Relaxed surfaces of Tl2GeF6 (R-3m)

Miller indices refer to the conventional cell with roughly a = 6.0 Å, c = 44.9 Å. A slab's termination, or an adsorbate's site, needn't be the most stable one. Unless it was free, the lattice is the bulk crystal's, which may come from another functional.

A (01-12) slab (54 F, 9 Ge and 18 Tl atoms), relaxed in r2SCAN:
81
Lattice="5.9331 0 0 0 15.2062 0 0 0 28.217" pbc="T T F"
F 2.967 4.206 7.374
Tl 0 4.611 7.478
F 1.668 2.01 7.681
F 4.265 2.01 7.681
Tl 2.967 14.556 7.819
F 0 14.229 7.876
F 1.295 11.997 8.114
F 4.639 11.997 8.114
F 2.967 8.934 8.408
Tl 0 9.286 8.392
Ge 2.967 2.893 8.566
F 1.642 6.743 8.671
F 4.291 6.743 8.671
Ge 0 12.845 9.019
F 1.664 3.723 9.544
F 4.269 3.723 9.544
Ge 2.967 7.558 9.568
F 2.967 1.557 9.807
Tl 0 1.228 9.956
F 1.278 13.691 10.005
F 4.655 13.691 10.005
F 0 11.49 10.239
Tl 2.967 11.214 10.448
F 1.687 8.44 10.536
F 4.246 8.44 10.536
F 2.967 6.273 10.846
Tl 0 5.963 11.063
Tl 2.967 3.489 12.188
F 0 3.124 12.348
F 1.278 0.946 12.657
F 4.655 0.946 12.657
Tl 0 13.383 12.699
F 2.967 13.081 12.905
Tl 2.967 8.143 13.244
F 1.688 10.884 13.156
F 4.245 10.884 13.156
F 0 7.781 13.399
Ge 0 1.819 13.593
F 1.297 5.619 13.671
F 4.636 5.619 13.671
Ge 2.967 11.734 14.109
F 1.297 2.643 14.546
F 4.636 2.643 14.546
Ge 0 6.442 14.624
F 0 0.481 14.818
Tl 2.967 0.118 14.973
F 1.688 12.584 15.061
F 4.245 12.584 15.061
F 2.967 10.386 15.312
Tl 0 10.085 15.518
F 1.278 7.316 15.56
F 4.655 7.316 15.56
F 0 5.137 15.869
Tl 2.967 4.773 16.029
Tl 0 2.298 17.154
F 2.967 1.988 17.371
F 1.687 15.028 17.681
F 4.246 15.028 17.681
Tl 2.967 12.253 17.769
F 0 11.977 17.978
F 1.278 9.777 18.212
F 4.655 9.777 18.212
Tl 0 7.033 18.261
F 2.967 6.704 18.41
Ge 2.967 0.703 18.649
F 1.664 4.538 18.673
F 4.269 4.538 18.673
Ge 0 10.622 19.199
F 1.642 1.518 19.547
F 4.291 1.518 19.547
Ge 2.967 5.369 19.651
Tl 0 14.182 19.825
F 2.967 14.533 19.81
F 1.295 11.471 20.103
F 4.639 11.471 20.103
F 0 9.238 20.342
Tl 2.967 8.912 20.398
F 1.668 6.251 20.536
F 4.265 6.251 20.536
Tl 0 3.65 20.739
F 2.967 4.055 20.843

A (0001) slab (18 F, 3 Ge and 6 Tl atoms), relaxed in r2SCAN:
27
Lattice="5.9331 0 0 -2.9666 5.1382 0 0 0 27.141" pbc="T T F"
Tl 0 0 7.396
F 2.967 0.219 7.52
F 1.673 2.459 7.52
F 4.26 2.459 7.52
Ge 2.967 1.713 8.517
F 1.688 0.974 9.58
F 4.245 0.974 9.58
F 2.967 3.189 9.58
Tl 0 3.425 9.845
Tl 2.967 1.713 12.265
F 0 1.95 12.528
F -1.278 4.163 12.528
F 1.278 4.163 12.528
Ge 0 3.425 13.571
F -1.278 2.688 14.613
F 1.278 2.688 14.613
F 0 4.901 14.613
Tl 0 0 14.876
Tl 0 3.425 17.296
F 1.279 0.738 17.561
F 4.654 0.738 17.561
F 2.967 3.662 17.561
Ge 0 0 18.624
F 0 1.493 19.621
F -1.673 4.392 19.621
F 1.673 4.392 19.621
Tl 2.967 1.713 19.745

A (01-15) slab (54 F, 9 Ge and 18 Tl atoms), relaxed in r2SCAN with the first 31 atoms held:
81
Lattice="5.9331 0 0 2.9666 17.1123 0 0 0 27.6967" pbc="T T F"
F 1.299 1.097 11.649
F 4.634 1.097 11.649
F 4.265 15.128 11.6
F 7.601 15.128 11.6
Tl 2.967 3.624 11.997
F 5.933 3.241 12.051
F 1.689 6.293 12.688
F 4.244 6.293 12.688
Ge 5.933 1.593 12.802
Tl 5.933 8.828 13.027
F 2.967 8.468 13.093
Tl 5.933 16.709 13.626
F 2.967 17.083 13.596
F 4.656 11.519 13.731
F 7.21 11.519 13.731
Ge 2.967 6.827 13.848
F 1.277 2.135 13.966
F 4.656 2.135 13.966
F 5.933 13.682 14.101
Tl 2.967 14.056 14.071
F 2.967 5.186 14.604
Tl 5.933 4.825 14.67
Ge 5.933 12.06 14.895
F 1.689 7.36 15.009
F 4.244 7.36 15.009
F 5.933 10.412 15.645
Tl 2.967 10.029 15.699
F 4.634 12.557 16.048
F 7.232 12.557 16.048
F 4.634 15.638 16.097
F 7.232 15.638 16.097
F 1.647 3.727 7.297
F 4.286 3.727 7.297
Tl 5.933 6.158 7.662
F 2.967 5.895 7.756
F 4.636 8.909 8.223
F 7.23 8.909 8.223
Ge 2.967 4.206 8.393
F 5.933 11.109 8.649
Tl 2.967 11.398 8.666
Tl 5.933 2.363 9.206
F 2.967 2.556 9.174
Ge 5.933 9.446 9.337
F 4.265 14.092 9.297
F 7.602 14.092 9.297
F 1.688 4.715 9.605
F 4.246 4.715 9.605
F 2.967 16.272 9.683
Tl 5.933 16.551 9.782
F 5.933 7.798 10.109
Tl 2.967 7.466 10.225
Ge 2.967 14.637 10.415
F 4.656 9.974 10.526
F 7.21 9.974 10.526
Tl 5.933 12.592 11.246
F 2.967 12.983 11.178
F 2.967 0.67 16.519
Tl 5.933 1.062 16.451
F 1.277 3.679 17.171
F 4.656 3.679 17.171
Ge 5.933 16.129 17.282
Tl 2.967 6.188 17.472
F 5.933 5.855 17.588
Tl 2.967 14.214 17.915
F 5.933 14.494 18.014
F 1.688 8.939 18.092
F 4.246 8.939 18.092
Ge 5.933 4.207 18.36
F 4.635 16.674 18.4
F 7.231 16.674 18.4
F 2.967 11.098 18.523
Tl 5.933 11.29 18.49
Tl 2.967 2.256 19.031
F 5.933 2.545 19.047
Ge 2.967 9.447 19.303
F 1.297 4.744 19.474
F 4.636 4.744 19.474
F 2.967 7.759 19.941
Tl 5.933 7.496 20.035
F 4.286 9.927 20.399
F 7.58 9.927 20.399

A (01-18) slab (54 F, 9 Ge and 18 Tl atoms), relaxed in r2SCAN with the first 45 atoms held:
81
Lattice="5.9331 0 0 0 20.1801 0 0 0 28.7621" pbc="T T F"
F 1.277 7.339 11.529
F 4.656 7.339 11.529
F 2.967 16.326 11.838
F 1.689 3.001 11.858
F 4.244 3.001 11.858
Tl 0 16.712 11.87
Ge 2.967 14.554 12.206
F 0 9.368 12.366
Tl 2.967 9.739 12.419
Tl 0 12.425 12.57
F 2.967 12.796 12.624
Ge 0 7.61 12.783
Tl 2.967 5.452 13.12
F 1.278 19.163 13.132
F 4.656 19.163 13.132
F 0 5.837 13.152
F 1.69 14.825 13.461
F 4.243 14.825 13.461
F 0 1.015 14.006
Tl 2.967 1.381 14.021
F 1.299 7.84 14.018
F 4.634 7.84 14.018
Ge 0 19.428 14.381
F 1.299 10.835 14.745
F 4.634 10.835 14.745
Tl 2.967 17.294 14.741
F 0 17.66 14.756
F 1.69 3.85 15.301
F 4.243 3.85 15.301
F 0 12.838 15.61
Tl 2.967 13.223 15.642
F 1.278 19.692 15.63
F 4.656 19.692 15.63
Ge 0 11.065 15.979
F 2.967 5.879 16.139
Tl 0 6.25 16.192
Tl 2.967 8.936 16.343
F 0 9.307 16.396
Ge 2.967 4.121 16.556
Tl 0 1.963 16.893
F 2.967 2.349 16.924
F 1.689 15.674 16.904
F 4.244 15.674 16.904
F 1.277 11.336 17.234
F 4.656 11.336 17.234
F 1.323 17.946 7.334
F 4.61 17.946 7.334
Tl 2.967 0.03 8.14
F 0 19.965 8.226
Ge 0 18.182 8.508
Tl 2.967 16.204 8.899
F 0 16.429 8.941
F 1.669 2.6 9.354
F 4.264 2.6 9.354
F 1.284 18.439 9.798
F 4.649 18.439 9.798
Tl 0 4.809 10.314
F 2.967 4.596 10.353
Ge 2.967 2.803 10.572
F 2.967 1.016 10.875
Tl 0 0.661 11
F 1.672 14.281 10.995
F 4.261 14.281 10.995
F 1.672 4.394 17.767
F 4.261 4.394 17.767
Tl 0 18.014 17.762
F 2.967 17.659 17.887
Ge 2.967 15.872 18.19
Tl 0 13.866 18.448
F 2.967 14.079 18.409
F 1.284 0.236 18.965
F 4.649 0.236 18.965
F 1.669 16.075 19.408
F 4.264 16.075 19.408
F 0 2.246 19.821
Tl 2.967 2.471 19.863
Ge 0 0.493 20.254
F 0 18.89 20.536
Tl 2.967 18.645 20.623
F 1.323 0.729 21.428
F 4.61 0.729 21.428

A (02-21) slab (72 F, 12 Ge and 24 Tl atoms), relaxed in r2SCAN with the first 54 atoms held:
108
Lattice="5.9331 0 0 -2.9666 29.6801 0 0 0 28.1988" pbc="T T F"
Ge 2.967 24.238 11.67
F 0 28.258 11.665
Tl 2.967 27.965 11.886
F -1.278 13.397 12.02
F 1.278 13.397 12.02
F -1.668 20.502 12.205
F 1.668 20.502 12.205
Tl 0 5.965 12.33
F 2.967 5.644 12.525
F -1.69 25.245 12.467
F 1.69 25.245 12.467
Tl 0 10.703 12.604
F 2.967 10.385 12.824
Ge 0 14.395 12.817
F 2.967 18.406 12.81
Tl 0 18.088 13.03
F 2.967 23.147 13.109
F 1.69 3.545 13.167
F 4.243 3.545 13.167
Tl 0 22.826 13.304
F 1.668 8.288 13.429
F 4.265 8.288 13.429
F -1.278 15.394 13.614
F 1.278 15.394 13.614
Tl 2.967 0.826 13.748
F 0 0.533 13.969
Ge 2.967 4.552 13.964
Ge 2.967 9.25 14.235
F 0 13.269 14.23
Tl 2.967 12.977 14.451
F -1.689 28.089 14.585
F 1.689 28.089 14.585
F 1.668 5.514 14.77
F 4.265 5.514 14.77
Tl 2.967 20.656 14.895
F 1.69 10.257 15.032
F 4.243 10.257 15.032
F 0 20.336 15.09
Tl 2.967 25.394 15.168
F 2.967 3.418 15.375
F 0 25.076 15.389
Ge 2.967 29.087 15.382
Tl 0 3.1 15.595
F 2.967 8.158 15.674
F -1.277 18.237 15.732
F 1.277 18.237 15.732
Tl 0 7.838 15.869
F -1.299 22.98 15.993
F 1.299 22.98 15.993
F 1.278 0.405 16.178
F 4.656 0.405 16.178
Tl 0 15.517 16.313
F 2.967 15.225 16.534
Ge 0 19.244 16.528
F 0 5.818 7.345
Tl 2.967 5.782 7.364
F 1.299 3.695 7.953
F 4.634 3.695 7.953
Tl 0 1.049 8.703
Ge 0 4.689 8.733
F 2.967 0.801 8.815
F 1.299 5.653 9.546
F 4.634 5.653 9.546
F -1.293 28.341 9.479
F 1.293 28.341 9.479
F 2.967 20.623 9.98
Tl 0 20.989 10.007
F 0 3.532 10.131
Tl 0 25.723 10.204
Ge 0 29.353 10.208
F 2.967 25.414 10.298
Tl 2.967 3.395 10.578
F -1.665 18.51 10.643
F 1.665 18.51 10.643
F -1.644 23.294 10.893
F 1.644 23.294 10.893
F 1.686 0.688 11.009
F 4.248 0.688 11.009
Tl 2.967 15.851 11.309
F 0 15.569 11.446
Ge 2.967 19.522 11.371
Ge 0 23.961 16.828
F 2.967 27.913 16.753
Tl 0 27.632 16.89
F 1.686 13.115 17.19
F 4.248 13.115 17.19
F -1.323 20.189 17.306
F 1.323 20.189 17.306
Tl 2.967 10.408 17.621
F -1.301 24.972 17.556
F 1.301 24.972 17.556
F 0 18.069 17.9
Ge 2.967 14.13 17.991
Tl 2.967 17.759 17.994
F 0 10.27 18.068
Tl 2.967 22.493 18.192
F 0 22.86 18.219
F 1.299 8.15 18.653
F 4.634 8.15 18.653
F 1.674 15.142 18.72
F 4.259 15.142 18.72
F 2.967 13.001 19.383
Ge 0 9.114 19.466
Tl 0 12.753 19.496
F 1.299 10.107 20.246
F 4.634 10.107 20.246
Tl 2.967 8.021 20.835
F 0 7.985 20.853

A (0 1 -1 11) slab (72 F, 12 Ge and 24 Tl atoms), relaxed in r2SCAN with the first 42 atoms held:
108
Lattice="5.9331 0 0 2.9666 23.9676 0 0 0 27.0152" pbc="T T F"
F 2.967 10.045 11.523
Tl 5.933 10.403 11.634
Tl 5.933 6.059 11.651
F 2.967 6.435 11.743
Ge 2.967 8.243 11.658
F 2.967 1.538 11.827
Tl 5.933 1.897 11.9
Tl 2.967 21.538 11.939
Ge 5.933 23.701 11.92
F 5.933 21.897 12.012
F 5.933 17 12.096
Tl 2.967 13.032 12.205
Ge 5.933 15.191 12.181
Tl 2.967 17.376 12.188
F 5.933 13.39 12.316
F 1.668 8.276 12.913
F 4.265 8.276 12.913
F 4.656 23.766 13.195
F 7.211 23.766 13.195
F 4.656 15.262 13.463
F 7.21 15.262 13.463
F 1.277 4.134 13.552
F 4.656 4.134 13.552
F 4.244 19.598 13.82
F 7.622 19.598 13.82
F 1.668 11.119 14.102
F 4.265 11.119 14.102
F 5.933 6.006 14.699
Tl 2.967 2.02 14.827
Ge 5.933 4.204 14.834
Tl 2.967 6.364 14.81
F 5.933 2.396 14.919
F 2.967 21.466 15.003
Tl 5.933 17.499 15.115
Ge 2.967 19.662 15.096
Tl 5.933 21.826 15.076
F 2.967 17.858 15.188
F 2.967 12.961 15.272
Tl 5.933 8.993 15.382
Ge 2.967 11.152 15.357
Tl 5.933 13.337 15.364
F 2.967 9.351 15.493
F 4.607 12.244 7.309
F 7.26 12.244 7.309
F 1.326 3.775 7.58
F 4.607 3.775 7.58
F 4.288 19.168 7.833
F 7.578 19.168 7.833
F 5.933 14.113 8.437
Tl 2.967 10.264 8.517
Ge 5.933 12.316 8.509
Tl 2.967 14.315 8.521
F 5.933 10.517 8.678
Ge 5.933 3.826 8.771
F 5.933 5.631 8.769
Tl 2.967 5.837 8.803
Tl 2.967 1.814 8.871
F 5.933 2.032 8.938
Ge 2.967 19.21 9.025
F 2.967 21.015 9.049
Tl 5.933 17.124 9.117
Tl 5.933 21.195 9.072
F 2.967 17.393 9.152
F 4.622 12.353 9.8
F 7.245 12.353 9.8
F 1.286 3.889 10.088
F 4.647 3.889 10.088
F 4.246 19.248 10.341
F 7.62 19.248 10.341
F 1.694 8.175 10.373
F 4.239 8.175 10.373
F 4.657 23.636 10.644
F 7.209 23.636 10.644
F 4.632 15.167 10.926
F 7.234 15.167 10.926
F 1.301 4.228 16.089
F 4.632 4.228 16.089
F 4.242 19.727 16.371
F 7.624 19.727 16.371
F 1.694 11.221 16.642
F 4.239 11.221 16.642
F 1.687 0.148 16.674
F 4.246 0.148 16.674
F 4.647 15.507 16.927
F 7.219 15.507 16.927
F 1.312 7.043 17.215
F 4.622 7.043 17.215
F 2.967 2.002 17.863
Tl 5.933 2.272 17.898
Tl 2.967 22.169 17.943
Ge 2.967 0.186 17.99
F 5.933 22.348 17.966
F 5.933 17.363 18.077
Tl 2.967 17.581 18.144
Tl 2.967 13.559 18.212
F 5.933 13.765 18.247
Ge 5.933 15.569 18.245
F 5.933 8.878 18.337
Tl 2.967 5.081 18.495
Ge 5.933 7.079 18.506
Tl 2.967 9.131 18.499
F 5.933 5.282 18.578
F 1.645 0.227 19.182
F 4.288 0.227 19.182
F 4.607 15.621 19.435
F 7.259 15.621 19.435
F 1.327 7.152 19.706
F 4.607 7.152 19.706

A (10-11) slab (54 F, 9 Ge and 18 Tl atoms), relaxed in r2SCAN with the first 53 atoms held:
81
Lattice="5.9331 0 0 -2.9666 14.914 0 0 0 32.8773" pbc="T T F"
Tl 2.967 11.24 11.759
F 1.278 1.12 11.947
F 4.656 1.12 11.947
F 0 10.964 12.031
Tl 2.967 6.525 12.304
F 0 6.243 12.551
F 2.967 14.048 12.92
F -1.299 9.003 12.987
F 1.299 9.003 12.987
Tl 0 13.797 13.188
F 1.277 4.286 13.545
F 4.656 4.286 13.545
Ge 0 10.089 13.616
Ge 0 5.415 14.157
F -1.277 11.218 14.228
F 1.277 11.218 14.228
Tl 0 1.707 14.585
F 1.299 6.501 14.786
F 4.634 6.501 14.786
F 2.967 1.456 14.853
F 0 9.261 15.222
Tl 2.967 8.979 15.469
F 0 4.54 15.742
F -1.278 14.384 15.826
F 1.278 14.384 15.826
Tl 2.967 4.264 16.014
Ge 2.967 0.59 16.439
Tl 0 11.83 16.863
F 1.689 1.71 17.052
F 4.244 1.71 17.052
F 2.967 11.554 17.135
Tl 0 7.115 17.408
F 2.967 6.833 17.656
F 0 14.638 18.024
F -1.668 9.593 18.091
F 1.668 9.593 18.091
Tl 2.967 14.388 18.292
F 1.69 4.876 18.649
F 4.243 4.876 18.649
Ge 2.967 10.679 18.721
Ge 2.967 6.005 19.261
F -1.69 11.808 19.332
F 1.69 11.808 19.332
Tl 2.967 2.297 19.69
F 1.668 7.091 19.89
F 4.265 7.091 19.89
F 0 2.046 19.958
F 2.967 9.851 20.326
Tl 0 9.569 20.573
F 2.967 5.13 20.846
F 1.278 0.06 20.93
F 4.656 0.06 20.93
Tl 0 4.855 21.118
F 2.967 5.565 7.422
Tl 0 5.529 7.45
F 1.667 3.578 8.384
F 4.266 3.578 8.384
Ge 2.967 4.689 8.982
Tl 2.967 1.09 9.618
F 1.668 5.778 9.62
F 4.265 5.778 9.62
F 0 0.884 9.764
F 2.967 3.788 10.558
F -1.674 13.788 10.745
F 1.674 13.788 10.745
Tl 0 3.697 11.019
Ge 2.967 14.898 11.318
Ge 0 1.196 21.56
Tl 2.967 12.397 21.858
F 1.293 2.306 22.132
F 4.64 2.306 22.132
F 0 12.306 22.319
F 0 0.296 23.113
Tl 2.967 0.091 23.259
F -1.298 10.316 23.257
F 1.298 10.316 23.257
Ge 0 11.405 23.896
F -1.299 12.516 24.493
F 1.299 12.516 24.493
Tl 2.967 10.565 25.427
F 0 10.529 25.455
